Relaxed surfaces of Ge3Te4 (R-3m)

Miller indices refer to the conventional cell with roughly a = 4.1 Å, c = 38.6 Å. A slab's termination, or an adsorbate's site, needn't be the most stable one. Unless it was free, the lattice is the bulk crystal's, which may come from another functional.

A (0001) slab (Ge3Te4), relaxed in r2SCAN+rVV10:
7
Lattice="4.0069 0 0 -2.0035 3.4701 0 0 0 24.8286" pbc="T T F"
Te 0 0 7.135
Ge 0 2.313 8.65
Te 2.003 1.157 10.707
Ge 0 0 12.414
Te 0 2.313 14.121
Ge 2.003 1.157 16.178
Te 0 0 17.693
